Relaxed structures from a DFT study of Mo on Al's site at the antiphase boundary on (110) in RuAl (Pm-3m)

They can include metastable forms and reference structures, such as a clean host or a free molecule. Learned potentials proposed many of the starting structures, and made any amorphous part.

A guest at one site (Al65MoRu66), relaxed in r2SCAN:
132
Lattice="0 8.4377 0 -8.9495 0 0 -1.4916 0.5593 23.3739" pbc="T T T"
Ru -8.939 1.82 0.942
Ru -5.96 1.819 0.942
Ru -2.974 1.82 0.942
Al -7.449 3.93 0.943
Al -4.469 3.929 0.944
Al -1.481 3.929 0.944
Ru -8.94 6.037 0.944
Ru -5.958 6.037 0.944
Ru -2.975 6.037 0.945
Al -7.45 8.147 0.941
Al -4.471 8.148 0.935
Al -1.479 8.148 0.935
Ru -2.973 3.94 3.048
Ru -8.94 8.158 3.042
Ru -5.956 8.158 3.043
Ru -2.974 8.157 3.031
Al -7.448 1.832 3.06
Al -4.469 1.831 3.051
Al -1.478 1.831 3.051
Ru -8.938 3.94 3.05
Ru -5.955 3.941 3.051
Al -7.448 6.048 3.064
Al -4.469 6.049 3.058
Al -1.478 6.048 3.058
Ru -2.972 1.844 5.146
Al -7.449 8.166 5.146
Al -4.446 8.163 5.136
Al -1.501 8.163 5.136
Ru -8.944 1.829 5.164
Ru -5.951 1.829 5.165
Al -7.447 3.947 5.165
Al -4.473 3.947 5.165
Al -1.473 3.948 5.163
Ru -8.94 6.066 5.173
Ru -5.955 6.066 5.173
Ru -2.973 6.051 5.156
Al -4.445 1.836 7.233
Al -1.502 1.835 7.234
Al -7.45 1.859 7.22
Al -1.489 6.05 7.25
Ru -8.947 3.939 7.309
Ru -5.95 3.94 7.309
Ru -2.973 3.945 7.278
Al -7.449 6.029 7.251
Al -4.459 6.051 7.25
Ru -8.931 8.166 7.3
Ru -5.968 8.167 7.3
Ru -2.974 8.155 7.278
Al -7.446 3.983 9.333
Al -4.431 3.989 9.327
Al -1.516 3.987 9.328
Al -4.446 8.191 9.335
Al -1.499 8.193 9.336
Ru -5.94 1.85 9.441
Ru -8.952 1.851 9.442
Mo -7.447 8.228 9.363
Ru -2.973 1.848 9.466
Ru -8.938 6.087 9.477
Ru -5.959 6.087 9.478
Ru -2.971 6.081 9.479
Ru -7.453 2.315 11.553
Ru -4.478 2.345 11.556
Ru -1.483 2.345 11.557
Ru -7.454 6.581 11.612
Ru -4.467 6.554 11.581
Ru -1.493 6.553 11.581
Al -8.931 4.442 11.729
Al -5.979 4.443 11.728
Al -2.979 4.438 11.738
Al -2.98 8.665 11.743
Al -8.953 8.654 11.751
Al -5.955 8.654 11.752
Al -5.963 2.35 13.787
Al -8.942 2.35 13.787
Al -2.978 2.355 13.787
Ru -7.453 4.449 13.772
Ru -4.473 4.46 13.762
Ru -1.485 4.46 13.763
Al -8.948 6.568 13.809
Al -5.958 6.569 13.809
Al -2.977 6.571 13.801
Ru -7.453 8.68 13.786
Ru -4.469 8.682 13.773
Ru -1.487 8.682 13.774
Ru -7.453 2.353 15.891
Ru -4.472 2.351 15.885
Ru -1.486 2.351 15.885
Al -8.95 4.462 15.887
Al -5.957 4.463 15.887
Al -2.978 4.461 15.881
Ru -7.454 6.565 15.895
Ru -4.468 6.57 15.894
Ru -1.49 6.57 15.894
Al -8.944 8.68 15.893
Al -5.963 8.68 15.892
Al -2.978 8.683 15.892
Al -8.947 2.361 17.991
Al -5.96 2.36 17.992
Al -2.979 2.36 17.989
Ru -7.454 4.47 18
Ru -4.469 4.47 17.999
Ru -1.489 4.47 18
Al -8.946 6.579 17.995
Al -5.961 6.579 17.996
Al -2.979 6.58 17.997
Ru -7.453 8.69 18.002
Ru -4.471 8.689 18.002
Ru -1.488 8.69 18.002
Ru -7.453 2.37 20.102
Ru -4.469 2.37 20.103
Ru -1.487 2.369 20.102
Al -8.945 4.478 20.105
Al -5.959 4.478 20.106
Al -2.978 4.478 20.107
Ru -7.453 6.587 20.104
Ru -4.47 6.588 20.106
Ru -1.486 6.588 20.105
Al -8.944 8.697 20.105
Al -5.961 8.697 20.107
Al -2.978 8.696 20.107
Al -8.943 2.374 22.208
Al -5.96 2.373 22.21
Al -2.976 2.373 22.21
Ru -7.451 4.483 22.21
Ru -4.468 4.483 22.213
Ru -1.484 4.482 22.211
Al -8.942 6.592 22.212
Al -5.96 6.593 22.211
Al -2.975 6.593 22.212
Ru -7.453 8.702 22.209
Ru -4.468 8.702 22.211
Ru -1.484 8.702 22.209

A guest at one site (Al65MoRu66), relaxed in r2SCAN:
132
Lattice="0 8.4377 0 -8.9495 0 0 -1.4916 0.5593 23.3739" pbc="T T T"
Ru -8.941 1.815 0.933
Ru -5.956 1.815 0.932
Ru -2.973 1.815 0.918
Al -7.449 3.925 0.947
Al -4.468 3.927 0.94
Al -1.48 3.927 0.94
Ru -8.938 6.034 0.945
Ru -5.957 6.033 0.945
Ru -2.973 6.033 0.944
Al -7.449 8.144 0.947
Al -4.467 8.142 0.94
Al -1.481 8.142 0.94
Al -7.448 1.818 3.034
Al -4.441 1.818 3.02
Al -1.506 1.818 3.019
Ru -2.973 3.933 3.041
Ru -2.973 8.141 3.041
Ru -8.942 3.918 3.054
Ru -5.952 3.919 3.054
Al -7.448 6.038 3.06
Al -4.471 6.038 3.06
Al -1.474 6.037 3.059
Ru -8.942 8.156 3.053
Ru -5.952 8.156 3.052
Al -7.449 3.956 5.142
Al -7.448 8.117 5.141
Ru -8.948 1.819 5.155
Ru -5.95 1.82 5.153
Ru -2.973 1.821 5.16
Al -4.452 3.933 5.155
Al -1.496 3.933 5.155
Ru -8.947 6.04 5.179
Ru -5.949 6.04 5.178
Ru -2.973 6.04 5.158
Al -4.453 8.14 5.156
Al -1.495 8.14 5.156
Mo -7.449 1.817 7.188
Al -4.449 1.812 7.269
Al -1.5 1.813 7.27
Ru -8.945 3.927 7.285
Ru -5.955 3.927 7.285
Ru -2.976 3.917 7.289
Al -7.449 6.03 7.256
Al -4.433 6.032 7.259
Al -1.517 6.031 7.26
Ru -8.941 8.137 7.288
Ru -5.958 8.139 7.29
Ru -2.975 8.147 7.289
Al -7.448 3.955 9.341
Al -4.457 3.952 9.333
Al -1.488 3.952 9.334
Al -7.447 8.165 9.346
Al -4.454 8.17 9.334
Al -1.49 8.171 9.333
Ru -8.94 1.825 9.481
Ru -5.95 1.824 9.485
Ru -2.971 1.832 9.499
Ru -8.945 6.048 9.463
Ru -5.949 6.047 9.463
Ru -2.971 6.048 9.484
Ru -7.458 2.361 11.584
Ru -4.471 2.358 11.591
Ru -1.494 2.359 11.59
Ru -7.455 6.574 11.568
Ru -4.474 6.574 11.573
Ru -1.487 6.572 11.575
Al -8.948 4.453 11.739
Al -5.962 4.453 11.737
Al -2.98 4.454 11.742
Al -8.948 8.674 11.738
Al -5.963 8.674 11.738
Al -2.979 8.669 11.742
Al -8.944 2.379 13.802
Al -5.963 2.379 13.802
Al -2.976 2.38 13.802
Ru -7.451 4.488 13.772
Ru -4.47 4.488 13.772
Ru -1.486 4.489 13.774
Al -8.942 6.597 13.795
Al -5.963 6.598 13.794
Al -2.978 6.597 13.796
Ru -7.452 8.706 13.772
Ru -4.469 8.705 13.771
Ru -1.485 8.705 13.772
Ru -7.454 2.37 15.894
Ru -4.47 2.37 15.892
Ru -1.487 2.37 15.893
Al -8.944 4.482 15.887
Al -5.962 4.482 15.888
Al -2.979 4.482 15.888
Ru -7.453 6.589 15.891
Ru -4.471 6.59 15.89
Ru -1.487 6.589 15.891
Al -8.945 8.7 15.888
Al -5.961 8.701 15.888
Al -2.979 8.701 15.888
Al -8.945 2.374 17.993
Al -5.962 2.374 17.993
Al -2.979 2.374 17.993
Ru -7.455 4.484 17.999
Ru -4.471 4.484 17.999
Ru -1.487 4.485 17.999
Al -8.945 6.593 17.994
Al -5.96 6.593 17.995
Al -2.981 6.593 17.994
Ru -7.455 8.702 18
Ru -4.471 8.703 17.999
Ru -1.487 8.702 18
Ru -7.455 2.378 20.1
Ru -4.47 2.378 20.1
Ru -1.486 2.377 20.1
Al -8.944 4.486 20.104
Al -5.961 4.486 20.103
Al -2.977 4.486 20.103
Ru -7.454 6.597 20.104
Ru -4.471 6.597 20.106
Ru -1.487 6.596 20.104
Al -8.944 8.705 20.105
Al -5.961 8.705 20.104
Al -2.978 8.705 20.104
Al -8.943 2.375 22.205
Al -5.964 2.375 22.198
Al -2.971 2.375 22.199
Ru -7.451 4.485 22.208
Ru -4.468 4.485 22.209
Ru -1.483 4.485 22.208
Al -8.943 6.594 22.211
Al -5.96 6.594 22.213
Al -2.975 6.594 22.213
Ru -7.452 8.702 22.208
Ru -4.468 8.703 22.209
Ru -1.484 8.702 22.208

A guest at one site (Al65MoRu66), relaxed in r2SCAN:
132
Lattice="0 8.4377 0 -8.9495 0 0 -1.4916 0.5593 23.3739" pbc="T T T"
Ru -8.943 1.806 0.946
Ru -5.953 1.807 0.945
Ru -2.975 1.817 0.935
Al -7.45 3.924 0.946
Al -4.472 3.924 0.943
Al -1.476 3.923 0.943
Ru -8.944 6.039 0.946
Ru -5.954 6.038 0.946
Ru -2.974 6.027 0.935
Al -7.45 8.142 0.926
Al -4.448 8.142 0.913
Al -1.502 8.143 0.911
Al -7.448 1.837 3.041
Ru -2.973 3.927 3.042
Al -7.449 6.017 3.04
Al -4.454 6.032 3.05
Al -1.494 6.031 3.05
Ru -8.948 8.145 3.038
Ru -5.95 8.146 3.038
Ru -2.972 8.145 3.042
Al -4.454 1.822 3.05
Al -1.494 1.822 3.05
Ru -8.947 3.927 3.064
Ru -5.949 3.927 3.062
Mo -7.45 8.147 5.135
Ru -8.945 1.821 5.165
Ru -5.951 1.821 5.165
Ru -2.974 1.811 5.167
Al -7.448 3.927 5.16
Al -4.432 3.927 5.164
Al -1.517 3.926 5.164
Ru -8.945 6.037 5.165
Ru -5.952 6.038 5.165
Ru -2.974 6.048 5.167
Al -4.453 8.146 5.164
Al -1.496 8.146 5.164
Al -7.449 1.828 7.275
Al -4.457 1.817 7.269
Al -1.493 1.818 7.269
Ru -8.944 3.923 7.269
Ru -5.954 3.923 7.269
Ru -2.976 3.923 7.292
Al -7.449 6.019 7.274
Al -4.458 6.027 7.268
Al -1.492 6.026 7.268
Ru -8.946 8.143 7.292
Ru -5.955 8.143 7.292
Ru -2.975 8.14 7.295
Al -7.447 3.954 9.314
Al -4.474 3.954 9.318
Al -1.473 3.955 9.317
Al -7.448 8.173 9.338
Al -4.448 8.175 9.351
Al -1.498 8.174 9.352
Ru -8.939 1.825 9.477
Ru -5.954 1.824 9.478
Ru -2.971 1.838 9.485
Ru -2.973 6.043 9.484
Ru -8.94 6.057 9.477
Ru -5.955 6.058 9.478
Ru -7.454 2.357 11.576
Ru -4.472 2.358 11.579
Ru -1.487 2.357 11.578
Ru -7.454 6.574 11.579
Ru -4.473 6.577 11.582
Ru -1.489 6.578 11.58
Al -8.945 4.453 11.735
Al -5.963 4.453 11.735
Al -2.978 4.452 11.733
Al -8.945 8.673 11.74
Al -5.962 8.673 11.74
Al -2.979 8.674 11.748
Al -8.943 2.38 13.794
Al -5.961 2.38 13.795
Al -2.977 2.38 13.795
Ru -7.452 4.488 13.771
Ru -4.469 4.487 13.77
Ru -1.486 4.487 13.77
Al -8.944 6.598 13.796
Al -5.961 6.598 13.796
Al -2.977 6.598 13.797
Ru -7.451 8.706 13.772
Ru -4.469 8.707 13.775
Ru -1.484 8.707 13.775
Ru -7.453 2.371 15.889
Ru -4.47 2.371 15.889
Ru -1.486 2.372 15.889
Al -8.945 4.483 15.885
Al -5.96 4.483 15.887
Al -2.979 4.483 15.887
Ru -7.453 6.589 15.89
Ru -4.47 6.59 15.89
Ru -1.487 6.589 15.889
Al -8.944 8.701 15.888
Al -5.962 8.702 15.887
Al -2.977 8.702 15.888
Al -8.945 2.373 17.991
Al -5.962 2.374 17.991
Al -2.978 2.374 17.991
Ru -7.455 4.484 17.998
Ru -4.471 4.483 18
Ru -1.487 4.484 17.999
Al -8.945 6.593 17.991
Al -5.962 6.592 17.992
Al -2.978 6.592 17.992
Ru -7.454 8.703 17.996
Ru -4.47 8.703 17.996
Ru -1.487 8.703 17.997
Ru -7.454 2.377 20.101
Ru -4.47 2.378 20.101
Ru -1.486 2.377 20.101
Al -8.944 4.486 20.103
Al -5.963 4.485 20.105
Al -2.976 4.486 20.105
Ru -7.454 6.596 20.101
Ru -4.47 6.596 20.101
Ru -1.486 6.596 20.101
Al -8.944 8.704 20.099
Al -5.965 8.704 20.094
Al -2.974 8.704 20.095
Al -8.943 2.373 22.215
Al -5.961 2.376 22.207
Al -2.974 2.376 22.208
Ru -7.454 4.483 22.209
Ru -4.468 4.484 22.208
Ru -1.482 4.483 22.208
Al -8.943 6.594 22.214
Al -5.961 6.591 22.208
Al -2.974 6.591 22.208
Ru -7.45 8.702 22.2
Ru -4.468 8.702 22.188
Ru -1.485 8.702 22.199

A guest at one site (Al65MoRu66), relaxed in r2SCAN:
132
Lattice="0 8.4377 0 -8.9495 0 0 -1.4916 0.5593 23.3739" pbc="T T T"
Ru -8.947 1.816 0.946
Ru -5.95 1.816 0.945
Ru -2.974 1.806 0.946
Al -7.449 3.923 0.945
Al -4.434 3.923 0.944
Al -1.515 3.923 0.944
Ru -8.947 6.028 0.946
Ru -5.949 6.027 0.945
Ru -2.973 6.037 0.946
Mo -7.448 8.142 0.947
Al -4.453 8.142 0.944
Al -1.496 8.142 0.942
Ru -8.943 3.922 3.042
Ru -5.95 3.922 3.041
Al -7.447 1.829 3.072
Al -4.455 1.818 3.067
Al -1.491 1.818 3.067
Ru -2.973 3.922 3.06
Al -7.447 6.015 3.071
Al -4.454 6.027 3.067
Al -1.492 6.026 3.067
Ru -8.947 8.14 3.062
Ru -5.947 8.141 3.064
Ru -2.971 8.141 3.06
Ru -8.941 1.809 5.162
Ru -5.954 1.808 5.163
Ru -2.972 1.819 5.172
Al -7.447 3.923 5.165
Al -4.471 3.922 5.165
Al -1.477 3.922 5.164
Ru -8.942 6.04 5.163
Ru -5.954 6.041 5.163
Ru -2.972 6.03 5.173
Al -7.449 8.141 5.18
Al -4.449 8.141 5.195
Al -1.497 8.141 5.195
Al -7.449 1.805 7.256
Al -4.467 1.806 7.263
Al -1.481 1.806 7.263
Ru -8.941 3.916 7.285
Ru -5.957 3.916 7.286
Ru -2.975 3.916 7.285
Al -7.449 6.023 7.256
Al -4.466 6.023 7.262
Al -1.482 6.023 7.263
Ru -8.941 8.135 7.294
Ru -5.958 8.135 7.294
Ru -2.975 8.135 7.304
Al -7.447 3.95 9.321
Al -4.464 3.951 9.32
Al -1.481 3.951 9.319
Al -7.447 8.169 9.326
Al -4.468 8.169 9.332
Al -1.477 8.169 9.332
Ru -8.938 1.828 9.479
Ru -5.955 1.828 9.479
Ru -2.971 1.828 9.48
Ru -8.937 6.045 9.479
Ru -5.956 6.046 9.479
Ru -2.972 6.045 9.48
Ru -7.454 2.364 11.575
Ru -4.472 2.363 11.575
Ru -1.487 2.362 11.575
Ru -7.456 6.582 11.575
Ru -4.473 6.582 11.575
Ru -1.488 6.582 11.575
Al -8.946 4.459 11.731
Al -5.963 4.459 11.732
Al -2.98 4.458 11.732
Al -8.946 8.679 11.732
Al -5.963 8.678 11.731
Al -2.979 8.678 11.732
Al -8.945 2.385 13.791
Al -5.961 2.385 13.791
Al -2.978 2.385 13.791
Ru -7.453 4.493 13.768
Ru -4.47 4.493 13.768
Ru -1.486 4.493 13.767
Al -8.945 6.604 13.791
Al -5.962 6.604 13.791
Al -2.977 6.604 13.791
Ru -7.453 8.712 13.765
Ru -4.469 8.712 13.765
Ru -1.485 8.712 13.766
Ru -7.454 2.376 15.885
Ru -4.471 2.376 15.885
Ru -1.487 2.376 15.885
Al -8.945 4.487 15.883
Al -5.963 4.488 15.885
Al -2.978 4.488 15.885
Ru -7.455 6.594 15.885
Ru -4.471 6.594 15.885
Ru -1.487 6.594 15.885
Al -8.945 8.706 15.88
Al -5.965 8.706 15.875
Al -2.975 8.706 15.875
Al -8.946 2.377 17.993
Al -5.964 2.379 17.988
Al -2.977 2.379 17.988
Ru -7.457 4.487 17.997
Ru -4.471 4.487 17.996
Ru -1.486 4.487 17.996
Al -8.946 6.597 17.993
Al -5.964 6.595 17.987
Al -2.977 6.594 17.988
Ru -7.454 8.706 17.988
Ru -4.471 8.706 17.977
Ru -1.488 8.706 17.988
Ru -7.452 2.374 20.103
Ru -4.471 2.383 20.092
Ru -1.489 2.373 20.103
Al -8.945 4.488 20.107
Al -5.967 4.487 20.105
Al -2.972 4.488 20.104
Ru -7.451 6.603 20.102
Ru -4.471 6.594 20.092
Ru -1.489 6.604 20.102
Al -8.944 8.706 20.091
Al -5.946 8.707 20.076
Al -2.994 8.706 20.075
Al -8.943 2.39 22.197
Al -5.95 2.379 22.202
Al -2.986 2.379 22.203
Ru -7.446 4.484 22.221
Ru -4.467 4.484 22.202
Ru -1.49 4.484 22.222
Al -8.943 6.577 22.197
Al -5.949 6.589 22.202
Al -2.987 6.589 22.202
Ru -7.445 8.703 22.2
Ru -4.469 8.703 22.201
Ru -1.492 8.703 22.199

A guest at one site (Al65MoRu66), relaxed in r2SCAN:
132
Lattice="0 8.4377 0 -8.9495 0 0 -1.4916 0.5593 23.3739" pbc="T T T"
Ru -8.945 6.031 0.937
Ru -5.95 6.031 0.936
Ru -8.946 1.814 0.957
Ru -5.951 1.814 0.958
Ru -2.973 1.812 0.955
Al -7.449 3.941 0.959
Al -4.455 3.928 0.954
Al -1.494 3.928 0.953
Ru -2.974 6.032 0.955
Al -7.449 8.126 0.958
Al -4.457 8.138 0.953
Al -1.491 8.138 0.953
Al -7.449 1.815 3.073
Al -4.449 1.815 3.087
Al -1.496 1.815 3.086
Ru -8.942 3.919 3.052
Ru -5.954 3.917 3.052
Ru -2.972 3.927 3.062
Al -7.447 6.034 3.057
Al -4.47 6.034 3.058
Al -1.477 6.034 3.058
Ru -8.94 8.148 3.051
Ru -5.954 8.148 3.051
Ru -2.972 8.139 3.061
Ru -8.942 1.817 5.172
Ru -5.956 1.818 5.173
Ru -2.974 1.817 5.181
Al -7.448 3.923 5.164
Al -4.467 3.926 5.169
Al -1.481 3.926 5.17
Ru -8.938 6.037 5.164
Ru -5.958 6.036 5.165
Ru -2.973 6.036 5.164
Al -7.448 8.145 5.164
Al -4.467 8.142 5.169
Al -1.481 8.142 5.169
Al -7.45 1.808 7.262
Al -4.469 1.808 7.267
Al -1.48 1.808 7.267
Ru -8.941 3.919 7.286
Ru -5.959 3.918 7.285
Ru -2.975 3.919 7.286
Al -7.449 6.026 7.26
Al -4.467 6.026 7.258
Al -1.482 6.027 7.258
Ru -8.94 8.137 7.286
Ru -5.958 8.137 7.285
Ru -2.974 8.137 7.285
Al -7.447 3.953 9.321
Al -4.464 3.952 9.32
Al -1.481 3.953 9.321
Al -7.446 8.171 9.321
Al -4.463 8.17 9.321
Al -1.481 8.171 9.321
Ru -8.938 1.829 9.477
Ru -5.955 1.829 9.477
Ru -2.972 1.829 9.477
Ru -8.937 6.05 9.476
Ru -5.955 6.049 9.476
Ru -2.971 6.047 9.476
Ru -7.456 2.362 11.573
Ru -4.472 2.362 11.572
Ru -1.489 2.362 11.572
Ru -7.456 6.579 11.574
Ru -4.473 6.581 11.574
Ru -1.489 6.58 11.573
Al -8.947 4.457 11.729
Al -5.962 4.458 11.729
Al -2.98 4.458 11.729
Al -8.946 8.676 11.729
Al -5.963 8.675 11.729
Al -2.98 8.676 11.73
Al -8.944 2.383 13.788
Al -5.964 2.383 13.783
Al -2.975 2.383 13.783
Ru -7.453 4.492 13.764
Ru -4.469 4.491 13.764
Ru -1.486 4.491 13.764
Al -8.945 6.602 13.79
Al -5.962 6.602 13.792
Al -2.977 6.602 13.792
Ru -7.453 8.709 13.764
Ru -4.469 8.71 13.764
Ru -1.485 8.71 13.764
Ru -7.452 2.373 15.878
Ru -4.47 2.373 15.869
Ru -1.488 2.373 15.877
Al -8.945 4.483 15.886
Al -5.963 4.487 15.881
Al -2.977 4.487 15.881
Ru -7.456 6.592 15.886
Ru -4.47 6.592 15.886
Ru -1.485 6.592 15.885
Al -8.945 8.705 15.886
Al -5.963 8.702 15.88
Al -2.977 8.702 15.881
Al -8.945 2.376 17.977
Al -5.947 2.376 17.964
Al -2.995 2.376 17.963
Ru -7.453 4.481 17.998
Ru -4.472 4.489 17.989
Ru -1.489 4.48 17.998
Al -8.946 6.595 17.993
Al -5.967 6.594 17.992
Al -2.974 6.594 17.992
Ru -7.452 8.71 17.998
Ru -4.472 8.701 17.988
Ru -1.49 8.711 17.998
Ru -7.448 2.376 20.093
Ru -4.471 2.378 20.095
Ru -1.493 2.377 20.092
Al -8.945 4.502 20.092
Al -5.952 4.49 20.097
Al -2.987 4.49 20.097
Ru -7.448 6.597 20.113
Ru -4.47 6.596 20.095
Ru -1.493 6.597 20.114
Al -8.944 8.688 20.091
Al -5.95 8.7 20.097
Al -2.988 8.7 20.096
Mo -8.942 2.375 22.212
Al -5.948 2.374 22.213
Al -2.988 2.376 22.211
Ru -7.444 4.489 22.213
Ru -4.469 4.477 22.212
Ru -1.492 4.489 22.213
Al -8.942 6.594 22.212
Al -5.927 6.594 22.212
Al -3.008 6.593 22.212
Ru -7.444 8.698 22.211
Ru -4.466 8.711 22.212
Ru -1.491 8.698 22.211
